Relaxed crystal structures

RbTl(BF4)2 (R-3m), relaxed in r2SCAN:
{"group": "R-3m", "cell": {"a": 5.317, "c": 22.975}, "sites": [["Rb", "3a", 0, 0, 0], ["Tl", "3b", 0, 0, 0.5], ["B", "6c", 0, 0, 0.2539], ["F", "6c", 0, 0, 0.315], ["F", "18h", 0.1435, 0.8565, 0.7665]]}

RbTlMg2F6 (Fm-3m), relaxed in r2SCAN:
{"group": "Fm-3m", "cell": {"a": 8.141}, "sites": [["Rb", "4a", 0, 0, 0], ["Tl", "4b", 0.5, 0.5, 0.5], ["Mg", "8c", 0.25, 0.25, 0.25], ["F", "24d", 0, 0.25, 0.25]]}

CsRbNiF6 (F-43m), relaxed in r2SCAN:
{"group": "F-43m", "cell": {"a": 8.689}, "sites": [["Ni", "4a", 0, 0, 0], ["Rb", "4c", 0.25, 0.25, 0.25], ["Cs", "4d", 0.75, 0.75, 0.75], ["F", "24f", 0.205, 0, 0]]}

RbAuF6 (R-3), relaxed in r2SCAN:
{"group": "R-3", "cell": {"a": 7.619, "c": 7.562}, "sites": [["Au", "3a", 0, 0, 0], ["Rb", "3b", 0, 0, 0.5], ["F", "18f", 0.1684, 0.2233, 0.1504]]}

RbAuF6 (Pa-3), no spin, relaxed in r2SCAN:
{"group": "Pa-3", "cell": {"a": 8.11}, "sites": [["Au", "4a", 0, 0, 0], ["Rb", "4b", 0.5, 0.5, 0.5], ["F", "24d", 0.1666, 0.9245, 0.1484]]}
